Relaxed structures from a DFT study of EtOH adsorbed on bare Cu(111)

They can include metastable forms and reference structures, such as a clean host or a free molecule. Learned potentials proposed many of the starting structures, and made any amorphous part.

A slab (C2Cu64H6O), relaxed in r2SCAN+rVV10 with the first 32 atoms held:
73
Lattice="10.07 0 0 -5.035 8.7209 0 0 0 27" pbc="T T F"
Cu 0 1.454 5
Cu 2.518 1.454 5
Cu 5.035 1.454 5
Cu 7.553 1.454 5
Cu -1.259 3.634 5
Cu 1.259 3.634 5
Cu 3.776 3.634 5
Cu 6.294 3.634 5
Cu -2.518 5.814 5
Cu 0 5.814 5
Cu 2.518 5.814 5
Cu 5.035 5.814 5
Cu -3.776 7.994 5
Cu -1.259 7.994 5
Cu 1.259 7.994 5
Cu 3.776 7.994 5
Cu 1.259 0.727 7.056
Cu 3.776 0.727 7.056
Cu 6.294 0.727 7.056
Cu 8.811 0.727 7.056
Cu 0 2.907 7.056
Cu 2.518 2.907 7.056
Cu 5.035 2.907 7.056
Cu 7.553 2.907 7.056
Cu -1.259 5.087 7.056
Cu 1.259 5.087 7.056
Cu 3.776 5.087 7.056
Cu 6.294 5.087 7.056
Cu -2.518 7.267 7.056
Cu 0 7.267 7.056
Cu 2.518 7.267 7.056
Cu 5.035 7.267 7.056
Cu 2.48 0.021 9.095
Cu 4.996 0.02 9.091
Cu 7.515 0.021 9.093
Cu 10.037 0.022 9.091
Cu 1.223 2.197 9.09
Cu 3.738 2.201 9.093
Cu 6.257 2.201 9.096
Cu 8.775 2.202 9.099
Cu -0.039 4.38 9.09
Cu 2.48 4.395 9.12
Cu 4.999 4.381 9.095
Cu 7.516 4.381 9.098
Cu -1.296 6.563 9.09
Cu 1.234 6.554 9.119
Cu 3.726 6.555 9.122
Cu 6.258 6.563 9.092
Cu -0.046 1.479 11.134
Cu 2.471 1.478 11.127
Cu 4.987 1.48 11.129
Cu 7.506 1.484 11.13
Cu 1.196 3.641 11.103
Cu 3.74 3.644 11.116
Cu -1.308 3.659 11.136
Cu 6.251 3.658 11.129
Cu -2.563 5.841 11.133
Cu -0.068 5.833 11.109
Cu 5.01 5.84 11.113
Cu -3.821 8.021 11.129
Cu -1.308 8.02 11.123
Cu 1.205 8.038 11.11
Cu 3.74 8.039 11.108
Cu 2.471 5.843 11.231
O 2.48 5.694 13.374
H 1.193 8.099 13.584
H 1.68 5.233 13.661
H 3.562 7.346 13.794
C 2.757 6.787 14.279
C 1.548 7.654 14.521
H 0.727 7.08 14.96
H 3.146 6.367 15.211
H 1.797 8.469 15.204

A slab (C2Cu64H6O), relaxed in r2SCAN+rVV10 with the first 32 atoms held:
73
Lattice="10.07 0 0 -5.035 8.7209 0 0 0 27" pbc="T T F"
Cu 0 1.454 5
Cu 2.518 1.454 5
Cu 5.035 1.454 5
Cu 7.553 1.454 5
Cu -1.259 3.634 5
Cu 1.259 3.634 5
Cu 3.776 3.634 5
Cu 6.294 3.634 5
Cu -2.518 5.814 5
Cu 0 5.814 5
Cu 2.518 5.814 5
Cu 5.035 5.814 5
Cu -3.776 7.994 5
Cu -1.259 7.994 5
Cu 1.259 7.994 5
Cu 3.776 7.994 5
Cu 1.259 0.727 7.056
Cu 3.776 0.727 7.056
Cu 6.294 0.727 7.056
Cu 8.811 0.727 7.056
Cu 0 2.907 7.056
Cu 2.518 2.907 7.056
Cu 5.035 2.907 7.056
Cu 7.553 2.907 7.056
Cu -1.259 5.087 7.056
Cu 1.259 5.087 7.056
Cu 3.776 5.087 7.056
Cu 6.294 5.087 7.056
Cu -2.518 7.267 7.056
Cu 0 7.267 7.056
Cu 2.518 7.267 7.056
Cu 5.035 7.267 7.056
Cu 2.493 0.013 9.116
Cu 4.985 0.014 9.122
Cu 7.517 0.022 9.092
Cu 10.032 0.024 9.085
Cu 1.219 2.201 9.088
Cu 3.739 2.202 9.092
Cu 6.261 2.202 9.091
Cu 8.776 2.201 9.096
Cu -0.037 4.38 9.093
Cu 2.481 4.379 9.095
Cu 4.998 4.381 9.099
Cu 7.517 4.38 9.095
Cu -1.296 6.576 9.125
Cu 1.223 6.56 9.093
Cu 3.741 6.562 9.096
Cu 6.257 6.56 9.093
Cu -0.045 1.478 11.129
Cu 2.462 1.497 11.106
Cu 4.997 1.501 11.107
Cu 7.51 1.481 11.126
Cu -1.303 3.657 11.128
Cu 1.213 3.657 11.131
Cu 3.729 3.661 11.132
Cu 6.249 3.66 11.133
Cu -2.576 5.827 11.118
Cu -0.033 5.822 11.115
Cu 2.478 5.835 11.125
Cu 4.986 5.839 11.132
Cu -3.846 8.018 11.101
Cu 1.233 8.017 11.11
Cu 3.733 8.021 11.128
Cu -1.298 8.017 11.236
O -1.508 8.088 13.412
H 1.133 7.81 13.494
H -2.385 8.493 13.458
H 4.67 1.081 13.739
C 4.439 0.131 14.24
C 0.646 8.031 14.453
H 0.411 7.083 14.939
H 1.361 8.582 15.065
H 3.94 0.348 15.189

A slab (C2Cu64H6O), relaxed in r2SCAN+rVV10 with the first 32 atoms held:
73
Lattice="10.07 0 0 -5.035 8.7209 0 0 0 27" pbc="T T F"
Cu 0 1.454 5
Cu 2.518 1.454 5
Cu 5.035 1.454 5
Cu 7.553 1.454 5
Cu -1.259 3.634 5
Cu 1.259 3.634 5
Cu 3.776 3.634 5
Cu 6.294 3.634 5
Cu -2.518 5.814 5
Cu 0 5.814 5
Cu 2.518 5.814 5
Cu 5.035 5.814 5
Cu -3.776 7.994 5
Cu -1.259 7.994 5
Cu 1.259 7.994 5
Cu 3.776 7.994 5
Cu 1.259 0.727 7.056
Cu 3.776 0.727 7.056
Cu 6.294 0.727 7.056
Cu 8.811 0.727 7.056
Cu 0 2.907 7.056
Cu 2.518 2.907 7.056
Cu 5.035 2.907 7.056
Cu 7.553 2.907 7.056
Cu -1.259 5.087 7.056
Cu 1.259 5.087 7.056
Cu 3.776 5.087 7.056
Cu 6.294 5.087 7.056
Cu -2.518 7.267 7.056
Cu 0 7.267 7.056
Cu 2.518 7.267 7.056
Cu 5.035 7.267 7.056
Cu 2.481 0.02 9.096
Cu 4.995 0.022 9.087
Cu 7.517 0.022 9.093
Cu 10.036 0.02 9.095
Cu 1.223 2.198 9.091
Cu 3.739 2.199 9.091
Cu 6.257 2.201 9.097
Cu 8.775 2.201 9.1
Cu -0.038 4.382 9.092
Cu 2.48 4.396 9.12
Cu 5.001 4.382 9.093
Cu 7.516 4.382 9.097
Cu -1.297 6.565 9.089
Cu 1.234 6.555 9.117
Cu 3.728 6.555 9.123
Cu 6.258 6.562 9.094
Cu -0.045 1.479 11.133
Cu 2.473 1.477 11.125
Cu 4.989 1.479 11.131
Cu 7.506 1.484 11.133
Cu 1.199 3.643 11.105
Cu 3.746 3.643 11.107
Cu -1.307 3.66 11.133
Cu 6.253 3.658 11.13
Cu -2.561 5.842 11.132
Cu -0.066 5.84 11.109
Cu 5.011 5.836 11.117
Cu -3.819 8.021 11.127
Cu -1.304 8.021 11.129
Cu 1.202 8.043 11.104
Cu 3.736 8.04 11.115
Cu 2.475 5.839 11.229
O 2.41 5.929 13.379
H 1.638 6.48 13.57
H 1.449 4.126 13.8
H 3.216 4.15 13.894
C 2.312 4.707 14.149
C 2.23 5.003 15.626
H 1.324 5.566 15.863
H 3.096 5.579 15.954
H 2.198 4.069 16.19

A slab (C2Cu64H6O), relaxed in r2SCAN+rVV10 with the first 32 atoms held:
73
Lattice="10.07 0 0 -5.035 8.7209 0 0 0 27" pbc="T T F"
Cu 0 1.454 5
Cu 2.518 1.454 5
Cu 5.035 1.454 5
Cu 7.553 1.454 5
Cu -1.259 3.634 5
Cu 1.259 3.634 5
Cu 3.776 3.634 5
Cu 6.294 3.634 5
Cu -2.518 5.814 5
Cu 0 5.814 5
Cu 2.518 5.814 5
Cu 5.035 5.814 5
Cu -3.776 7.994 5
Cu -1.259 7.994 5
Cu 1.259 7.994 5
Cu 3.776 7.994 5
Cu 1.259 0.727 7.056
Cu 3.776 0.727 7.056
Cu 6.294 0.727 7.056
Cu 8.811 0.727 7.056
Cu 0 2.907 7.056
Cu 2.518 2.907 7.056
Cu 5.035 2.907 7.056
Cu 7.553 2.907 7.056
Cu -1.259 5.087 7.056
Cu 1.259 5.087 7.056
Cu 3.776 5.087 7.056
Cu 6.294 5.087 7.056
Cu -2.518 7.267 7.056
Cu 0 7.267 7.056
Cu 2.518 7.267 7.056
Cu 5.035 7.267 7.056
Cu 2.477 0.021 9.085
Cu 5 0.022 9.092
Cu 7.518 0.02 9.095
Cu 10.034 0.02 9.096
Cu 1.222 2.2 9.092
Cu 3.74 2.2 9.096
Cu 6.257 2.201 9.099
Cu 8.775 2.198 9.091
Cu -0.038 4.396 9.122
Cu 2.483 4.381 9.094
Cu 5 4.383 9.095
Cu 7.515 4.382 9.092
Cu -1.283 6.555 9.116
Cu 1.209 6.555 9.125
Cu 3.741 6.563 9.093
Cu 6.256 6.565 9.089
Cu -0.045 1.476 11.125
Cu 2.472 1.478 11.129
Cu 4.989 1.484 11.132
Cu 7.507 1.479 11.133
Cu -1.32 3.643 11.107
Cu 1.226 3.644 11.111
Cu 3.738 3.658 11.126
Cu 6.246 3.66 11.132
Cu -2.583 5.84 11.107
Cu 2.493 5.838 11.116
Cu 4.992 5.842 11.131
Cu -3.82 8.021 11.129
Cu -1.315 8.043 11.1
Cu 1.218 8.039 11.117
Cu 3.733 8.021 11.128
Cu -0.04 5.836 11.236
O -0.2 5.993 13.411
H 1.259 3.776 13.503
H -0.963 6.587 13.455
H -1.199 4.191 13.737
C -0.463 4.833 14.24
C 0.835 4.108 14.459
H 1.567 4.753 14.948
H 0.671 3.22 15.071
H -0.889 5.179 15.185

A slab (C2Cu64H6O), relaxed in rev-vdW-DF2 with the first 32 atoms held:
73
Lattice="10.204 0 0 -5.102 8.8369 0 0 0 27.3591" pbc="T T F"
Cu 0 1.473 5.066
Cu 2.551 1.473 5.066
Cu 5.102 1.473 5.066
Cu 7.653 1.473 5.066
Cu -1.276 3.682 5.066
Cu 1.276 3.682 5.066
Cu 3.826 3.682 5.066
Cu 6.378 3.682 5.066
Cu -2.551 5.891 5.066
Cu 0 5.891 5.066
Cu 2.551 5.891 5.066
Cu 5.102 5.891 5.066
Cu -3.826 8.1 5.066
Cu -1.276 8.1 5.066
Cu 1.276 8.1 5.066
Cu 3.826 8.1 5.066
Cu 1.276 0.737 7.15
Cu 3.826 0.737 7.15
Cu 6.378 0.737 7.15
Cu 8.928 0.737 7.15
Cu 0 2.946 7.15
Cu 2.551 2.946 7.15
Cu 5.102 2.946 7.15
Cu 7.653 2.946 7.15
Cu -1.276 5.155 7.15
Cu 1.276 5.155 7.15
Cu 3.826 5.155 7.15
Cu 6.378 5.155 7.15
Cu -2.551 7.364 7.15
Cu 0 7.364 7.15
Cu 2.552 7.364 7.15
Cu 5.102 7.364 7.15
Cu 2.517 0.019 9.214
Cu 5.066 0.019 9.208
Cu 7.62 0.02 9.21
Cu 10.175 0.02 9.209
Cu 1.243 2.224 9.208
Cu 3.792 2.228 9.211
Cu 6.344 2.228 9.215
Cu 8.896 2.229 9.217
Cu -0.035 4.437 9.209
Cu 5.069 4.437 9.213
Cu 7.62 4.438 9.216
Cu 2.517 4.451 9.239
Cu -1.309 6.649 9.209
Cu 1.254 6.639 9.236
Cu 3.78 6.64 9.24
Cu 6.345 6.648 9.21
Cu -0.04 1.495 11.282
Cu 2.511 1.494 11.276
Cu 5.061 1.496 11.277
Cu 7.612 1.5 11.278
Cu -1.318 3.704 11.283
Cu 1.22 3.687 11.251
Cu 3.796 3.689 11.263
Cu 6.341 3.703 11.278
Cu -2.59 5.915 11.281
Cu -0.06 5.908 11.258
Cu 5.082 5.915 11.26
Cu -3.864 8.124 11.277
Cu -1.317 8.124 11.271
Cu 1.228 8.142 11.253
Cu 3.796 8.142 11.255
Cu 2.511 5.919 11.377
O 2.53 5.747 13.576
H 1.147 8.11 13.822
H 1.735 5.251 13.853
H 3.557 7.44 14.02
C 2.768 6.841 14.5
C 1.528 7.668 14.759
H 0.725 7.06 15.205
H 3.176 6.419 15.434
H 1.758 8.49 15.453

A slab (C2Cu64H6O), relaxed in vdW-DF2 with the first 32 atoms held:
73
Lattice="10.6168 0 0 -5.3084 9.1944 0 0 0 28.4661" pbc="T T F"
Cu 0 1.533 5.271
Cu 2.655 1.533 5.271
Cu 5.308 1.533 5.271
Cu 7.963 1.533 5.271
Cu -1.327 3.831 5.271
Cu 1.327 3.831 5.271
Cu 3.981 3.831 5.271
Cu 6.636 3.831 5.271
Cu -2.655 6.13 5.271
Cu 0 6.13 5.271
Cu 2.655 6.13 5.271
Cu 5.308 6.13 5.271
Cu -3.981 8.428 5.271
Cu -1.327 8.428 5.271
Cu 1.327 8.428 5.271
Cu 3.981 8.428 5.271
Cu 1.327 0.766 7.439
Cu 3.981 0.766 7.439
Cu 6.636 0.766 7.439
Cu 9.289 0.766 7.439
Cu 0 3.065 7.439
Cu 2.655 3.065 7.439
Cu 5.308 3.065 7.439
Cu 7.963 3.065 7.439
Cu -1.327 5.363 7.439
Cu 1.327 5.363 7.439
Cu 3.981 5.363 7.439
Cu 6.636 5.363 7.439
Cu -2.655 7.662 7.439
Cu 0 7.662 7.439
Cu 2.655 7.662 7.439
Cu 5.308 7.662 7.439
Cu 2.631 0.013 9.586
Cu 5.282 0.014 9.578
Cu 7.941 0.015 9.579
Cu 10.598 0.014 9.579
Cu 1.306 2.309 9.58
Cu 3.957 2.311 9.581
Cu 6.612 2.312 9.586
Cu 9.267 2.313 9.589
Cu -0.024 4.61 9.58
Cu 2.631 4.625 9.614
Cu 5.286 4.61 9.584
Cu 7.94 4.611 9.588
Cu -1.35 6.911 9.58
Cu 1.316 6.901 9.609
Cu 3.945 6.902 9.613
Cu 6.614 6.911 9.58
Cu -0.022 1.545 11.745
Cu 2.632 1.544 11.742
Cu 5.285 1.545 11.743
Cu 7.939 1.55 11.744
Cu -1.353 3.843 11.747
Cu 1.289 3.827 11.719
Cu 3.97 3.826 11.723
Cu 6.616 3.842 11.743
Cu -2.675 6.144 11.746
Cu -0.044 6.137 11.721
Cu 5.309 6.143 11.721
Cu -4.001 8.443 11.742
Cu -1.351 8.442 11.738
Cu 1.296 8.463 11.713
Cu 3.969 8.462 11.718
Cu 2.631 6.149 11.835
O 2.7 5.983 14.204
H 1.978 5.413 14.521
H 1.224 8.303 14.539
H 3.66 7.712 14.691
C 2.908 7.081 15.165
C 1.627 7.861 15.454
H 0.861 7.213 15.891
H 3.334 6.659 16.079
H 1.834 8.666 16.163
